Relaxed surfaces of SbY6Se7Ca2 (P63/mmc)

Miller indices refer to the conventional cell with roughly a = 4.1 Å, c = 55.1 Å. A slab's termination, or an adsorbate's site, needn't be the most stable one. Unless it was free, the lattice is the bulk crystal's, which may come from another functional.

A (0001) slab (8 Ca, 4 Sb, 28 Se and 24 Y atoms), relaxed in r2SCAN with the first 54 atoms held:
64
Lattice="4.1262 0 0 0 7.1467 0 0 0 69.9346" pbc="T T F"
Se 0 2.382 12.754
Se 2.063 5.956 12.754
Y 2.063 1.191 14.478
Y 0 4.764 14.478
Se 0 0 16.142
Se 2.063 3.573 16.142
Ca 0 2.382 17.857
Ca 2.063 5.956 17.857
Se 2.063 1.191 19.576
Se 0 4.764 19.576
Y 0 0 21.276
Y 2.063 3.573 21.276
Se 0 2.382 22.885
Se 2.063 5.956 22.885
Y 2.063 1.191 24.542
Y 0 4.764 24.542
Sb 0 0 26.412
Sb 2.063 3.573 26.412
Y 0 2.382 28.283
Y 2.063 5.956 28.283
Se 2.063 1.191 29.939
Se 0 4.764 29.939
Y 0 0 31.548
Y 2.063 3.573 31.548
Se 0 2.382 33.249
Se 2.063 5.956 33.249
Ca 2.063 1.191 34.967
Ca 0 4.764 34.967
Se 0 0 36.683
Se 2.063 3.573 36.683
Y 0 2.382 38.346
Y 2.063 5.956 38.346
Se 2.063 1.191 40.071
Se 0 4.764 40.071
Y 0 2.382 41.796
Y 2.063 5.956 41.796
Se 0 0 43.459
Se 2.063 3.573 43.459
Ca 2.063 1.191 45.174
Ca 0 4.764 45.174
Se 0 2.382 46.893
Se 2.063 5.956 46.893
Y 0 0 48.594
Y 2.063 3.573 48.594
Se 2.063 1.191 50.203
Se 0 4.764 50.203
Y 0 2.382 51.859
Y 2.063 5.956 51.859
Sb 0 0 53.73
Sb 2.063 3.573 53.73
Y 2.063 1.191 55.6
Y 0 4.764 55.6
Se 0 2.382 57.257
Se 2.063 5.956 57.257
Ca 2.063 5.853 7.833
Se 2.063 3.566 9.435
Se 0 7.138 9.371
Y 2.063 1.195 11
Y 0 4.738 11.02
Y 2.063 3.603 58.899
Y 0 7.126 58.918
Se 0 4.769 60.53
Se 2.063 1.196 60.581
Ca 0 2.462 62.075

A (0001) slab (4 Ca, 2 Sb, 14 Se and 12 Y atoms), relaxed in r2SCAN with the first 26 atoms held:
32
Lattice="4.1262 0 0 -2.0631 3.5734 0 0 0 68.219" pbc="T T F"
Y 2.063 1.191 12.763
Se 0 0 14.426
Ca 0 2.382 16.142
Se 2.063 1.191 17.86
Y 0 0 19.561
Se 0 2.382 21.17
Y 2.063 1.191 22.826
Sb 0 0 24.697
Y 0 2.382 26.567
Se 2.063 1.191 28.224
Y 0 0 29.832
Se 0 2.382 31.533
Ca 2.063 1.191 33.252
Se 0 0 34.967
Y 0 2.382 36.631
Se 2.063 1.191 38.355
Y 0 2.382 40.08
Se 0 0 41.743
Ca 2.063 1.191 43.459
Se 0 2.382 45.178
Y 0 0 46.878
Se 2.063 1.191 48.487
Y 0 2.382 50.144
Sb 0 0 52.014
Y 2.063 1.191 53.884
Se 0 2.382 55.541
Se 0 0 7.74
Y 2.063 1.191 9.083
Se 0 2.382 11.038
Y 0 0 57.172
Se 2.063 1.191 58.861
Ca 0 2.382 60.622

A (1 0 -1 11) slab (16 Ca, 8 Sb, 56 Se and 48 Y atoms), relaxed in r2SCAN with the first 50 atoms held:
128
Lattice="4.1262 0 0 2.0631 67.3051 0 0 0 28.5135" pbc="T T F"
Y 2.063 50.737 11.93
Se 4.126 52.777 11.93
Y 2.063 54.779 11.903
Se 4.126 56.855 11.929
Ca 2.063 58.946 11.966
Se 4.126 61.034 12.001
Y 2.063 63.08 12.005
Se 4.126 65.176 12.046
Ca 4.126 4.1 12.126
Se 2.063 10.269 12.162
Y 4.126 16.737 12.413
Se 2.063 22.855 12.413
Y 4.126 29.08 12.489
Se 4.126 1.316 13.058
Y 2.063 7.571 13.156
Sb 4.126 13.827 13.254
Y 2.063 20.083 13.353
Se 4.126 26.338 13.451
Y 2.063 65.88 14.02
Se 2.063 4.8 14.096
Y 4.126 10.918 14.096
Se 2.063 17.386 14.347
Ca 4.126 23.554 14.383
Se 2.063 29.784 14.463
Y 4.126 31.88 14.503
Se 2.063 33.925 14.508
Ca 4.126 36.014 14.543
Se 2.063 38.104 14.58
Y 4.126 40.18 14.606
Se 2.063 42.182 14.579
Y 4.126 44.222 14.579
Sb 2.063 46.436 14.705
Y 4.126 48.65 14.83
Se 2.063 50.691 14.831
Y 4.126 52.692 14.803
Se 2.063 54.768 14.83
Ca 4.126 56.859 14.867
Se 2.063 58.947 14.902
Y 4.126 60.993 14.906
Se 2.063 63.089 14.946
Ca 2.063 2.013 15.026
Se 4.126 8.182 15.062
Y 2.063 14.65 15.314
Se 4.126 20.768 15.313
Y 2.063 26.993 15.39
Se 4.126 66.534 15.958
Y 4.126 5.484 16.056
Sb 2.063 11.74 16.155
Y 4.126 17.996 16.254
Se 2.063 24.251 16.352
Se 4.126 30.329 7.699
Y 4.126 2.657 8.396
Se 2.063 8.929 8.407
Se 2.063 21.362 8.592
Se 2.063 46.376 8.639
Sb 2.063 50.704 8.633
Se 2.063 34.04 8.73
Se 2.063 38.038 8.651
Se 2.063 42.301 8.7
Ca 4.126 27.725 8.762
Ca 4.126 40.194 8.848
Y 4.126 48.505 8.934
Se 2.063 54.884 8.874
Se 2.063 58.874 8.928
Y 4.126 35.972 8.951
Se 2.063 63.081 8.987
Ca 2.063 6.152 9.098
Y 4.126 44.359 9.055
Se 2.063 67.177 9.134
Y 4.126 52.854 9.167
Y 4.126 56.825 9.204
Ca 4.126 60.991 9.155
Y 2.063 31.18 9.32
Y 4.126 65.081 9.282
Se 4.126 25.008 9.516
Y 2.063 18.853 9.805
Y 4.126 9.576 10.1
Se 2.063 3.396 10.247
Sb 2.063 15.975 10.164
Y 4.126 22.288 10.233
Se 2.063 28.487 10.57
Y 2.063 0.661 11.097
Se 4.126 6.897 11.204
Y 2.063 13.144 11.214
Ca 2.063 25.608 11.433
Se 4.126 19.562 11.499
Se 4.126 31.849 11.51
Y 2.063 33.944 11.638
Se 4.126 36.024 11.689
Ca 2.063 38.113 11.668
Se 4.126 40.208 11.687
Y 2.063 42.305 11.708
Y 2.063 46.284 11.665
Se 4.126 44.28 11.777
Sb 4.126 48.524 11.835
Se 4.126 2.725 16.993
Y 2.063 8.898 17.155
Se 4.126 15.281 17.17
Y 2.063 29.878 17.22
Y 4.126 63.817 17.151
Y 2.063 38.132 17.305
Y 2.063 42.099 17.346
Ca 2.063 21.446 17.367
Se 4.126 27.776 17.369
Ca 2.063 33.963 17.352
Se 4.126 31.874 17.519
Y 2.063 50.602 17.535
Se 4.126 36.083 17.584
Se 4.126 40.071 17.636
Y 2.063 46.446 17.606
Y 2.063 59.005 17.628
Ca 2.063 54.778 17.679
Se 4.126 52.668 17.83
Se 4.126 60.934 17.799
Se 2.063 6.075 17.888
Sb 4.126 44.247 17.891
Se 4.126 48.58 17.887
Se 4.126 56.925 17.893
Ca 2.063 67.268 18.036
Y 4.126 12.465 18.238
Se 2.063 18.582 18.177
Y 4.126 24.998 18.165
Se 2.063 64.535 18.787
Y 2.063 15.853 18.954
Y 2.063 3.464 19.061
Sb 4.126 9.626 19.354
Y 4.126 6.709 19.633
Se 4.126 4.154 20.797

A (10-11) slab (12 Ca, 6 Sb, 42 Se and 36 Y atoms), relaxed in r2SCAN with the first 36 atoms held:
96
Lattice="4.1262 0 0 2.0631 54.7513 0 0 0 25.736" pbc="T T F"
Y 2.063 21.901 10.916
Se 4.126 40.733 10.955
Ca 4.126 8.226 11.216
Sb 2.063 27.026 11.252
Ca 4.126 45.826 11.288
Se 4.126 13.319 11.549
Y 2.063 32.151 11.587
Se 4.126 50.843 11.616
Ca 4.126 18.411 11.882
Se 2.063 37.275 11.922
Y 2.063 1.478 11.968
Se 4.126 23.429 12.21
Se 2.063 6.433 12.292
Se 2.063 44.036 12.364
Y 2.063 11.52 12.625
Y 4.126 28.814 12.562
Y 2.063 49.16 12.699
Y 2.063 14.962 12.85
Se 4.126 33.77 12.886
Sb 2.063 54.285 13.035
Se 2.063 20.049 13.183
Y 4.126 38.857 13.219
Y 4.126 4.658 13.37
Y 4.126 42.299 13.444
Y 2.063 25.004 13.507
Se 4.126 9.782 13.705
Se 4.126 47.385 13.777
Se 2.063 30.39 13.859
Se 4.126 16.544 14.147
Y 4.126 52.341 14.101
Ca 2.063 35.407 14.187
Se 2.063 2.975 14.453
Y 4.126 21.668 14.482
Se 2.063 40.5 14.52
Ca 2.063 7.993 14.781
Sb 4.126 26.793 14.817
Sb 4.126 27.845 7.159
Ca 2.063 8.552 7.75
Ca 2.063 46.132 7.843
Se 2.063 13.542 8.119
Se 2.063 50.941 8.119
Y 4.126 32.026 8.167
Ca 2.063 18.601 8.434
Se 4.126 37.671 8.4
Y 4.126 1.871 8.568
Se 4.126 6.672 8.67
Se 4.126 44.193 8.747
Se 2.063 23.746 8.813
Y 4.126 11.769 9.028
Y 2.063 29.023 8.989
Y 4.126 49.431 9.102
Y 4.126 15.184 9.242
Se 2.063 33.823 9.189
Sb 4.126 54.597 9.205
Y 4.126 25.568 9.358
Y 2.063 38.952 9.646
Se 4.126 20.271 9.653
Y 2.063 4.952 9.787
Y 2.063 42.596 9.967
Se 2.063 10.043 10.19
Se 2.063 47.614 10.283
Se 4.126 30.563 10.431
Ca 4.126 35.579 10.369
Y 2.063 52.693 10.377
Se 2.063 16.741 10.62
Se 4.126 3.256 10.951
Se 2.063 13.081 15.083
Ca 2.063 45.617 15.054
Se 2.063 50.564 15.129
Y 4.126 31.935 15.241
Se 4.126 37.082 15.457
Se 2.063 23.234 15.609
Y 4.126 1.1 15.71
Ca 2.063 18.191 15.664
Se 4.126 6.188 15.847
Se 4.126 43.762 15.994
Y 2.063 28.684 16.118
Y 4.126 11.122 16.164
Y 4.126 48.776 16.342
Y 4.126 14.862 16.397
Se 2.063 33.575 16.459
Y 2.063 4.375 16.833
Se 4.126 19.908 16.818
Y 2.063 38.629 16.846
Y 2.063 41.982 16.875
Sb 4.126 53.952 16.882
Y 4.126 24.59 16.983
Se 2.063 9.676 17.172
Se 4.126 30.096 17.343
Se 2.063 47.311 17.372
Y 2.063 51.931 17.527
Se 2.063 16.114 17.657
Ca 4.126 35.244 17.659
Y 2.063 21.677 17.837
Se 4.126 2.909 17.92
Se 4.126 40.3 17.957

A (10-13) slab (12 Ca, 6 Sb, 42 Se and 36 Y atoms), relaxed in r2SCAN with the first 36 atoms held:
96
Lattice="4.1262 0 0 2.0631 55.6764 0 0 0 25.672" pbc="T T F"
Se 4.126 16.728 10.932
Y 4.126 29.1 10.932
Se 2.063 48.051 11.009
Sb 4.126 54.988 11.156
Se 4.126 6.25 11.304
Se 2.063 13.174 11.449
Y 2.063 25.2 11.381
Se 2.063 37.573 11.381
Ca 4.126 46.135 11.847
Y 4.126 21.766 11.921
Se 4.126 33.973 11.888
Y 2.063 52.924 11.965
Y 2.063 4.352 12.145
Y 4.126 11.252 12.285
Ca 2.063 18.182 12.431
Se 2.063 30.497 12.42
Se 2.063 44.222 12.685
Se 4.126 51.069 12.815
Y 4.126 14.637 12.95
Sb 4.126 26.806 12.91
Y 4.126 38.976 12.87
Se 4.126 2.544 13.004
Se 2.063 9.39 13.134
Se 2.063 23.116 13.399
Ca 2.063 35.43 13.388
Y 4.126 42.36 13.534
Y 2.063 49.261 13.674
Y 2.063 0.689 13.854
Se 4.126 19.639 13.931
Y 4.126 31.846 13.899
Ca 4.126 7.478 13.973
Se 2.063 16.04 14.439
Y 2.063 28.412 14.439
Se 2.063 40.439 14.371
Se 4.126 47.363 14.516
Sb 2.063 54.3 14.663
Sb 2.063 55.633 7.294
Se 2.063 6.726 7.81
Se 4.126 38.64 7.899
Y 4.126 25.72 8.037
Se 4.126 13.847 8.068
Se 2.063 34.653 8.332
Y 2.063 22.413 8.41
Ca 2.063 46.87 8.437
Y 4.126 53.777 8.43
Y 4.126 5.169 8.708
Ca 4.126 18.974 8.834
Y 2.063 12.022 8.917
Se 4.126 31.118 9.076
Se 4.126 44.852 9.115
Sb 2.063 27.492 9.215
Se 2.063 51.724 9.217
Se 2.063 3.227 9.449
Y 2.063 15.308 9.44
Ca 4.126 36.124 9.4
Y 2.063 39.563 9.364
Se 4.126 10.138 9.551
Y 4.126 1.211 9.98
Se 4.126 23.741 9.976
Y 2.063 32.662 10.068
Y 2.063 43.126 10.142
Y 4.126 49.96 10.203
Ca 2.063 8.206 10.273
Se 2.063 20.355 10.466
Se 4.126 41.163 10.914
Se 2.063 5.562 14.724
Se 4.126 12.446 14.909
Se 4.126 36.879 14.932
Y 4.126 24.646 15.134
Se 2.063 33.269 15.348
Y 4.126 52.24 15.454
Ca 2.063 45.425 15.558
Y 4.126 3.676 15.66
Y 2.063 10.478 15.681
Y 2.063 20.976 15.74
Se 4.126 29.891 15.845
Se 4.126 43.487 16.266
Ca 4.126 17.498 16.41
Y 2.063 38.322 16.392
Se 2.063 50.458 16.423
Y 2.063 14.051 16.457
Se 2.063 1.872 16.61
Se 4.126 8.749 16.699
Sb 2.063 26.228 16.735
Se 4.126 22.488 16.796
Y 2.063 41.603 16.899
Ca 4.126 34.633 16.992
Y 4.126 48.476 17.063
Y 2.063 55.665 17.222
Ca 2.063 6.703 17.335
Y 2.063 31.234 17.409
Se 2.063 18.974 17.467
Se 4.126 39.785 17.761
Se 4.126 14.981 17.918
Y 4.126 28.035 17.883
Se 2.063 46.933 18.006
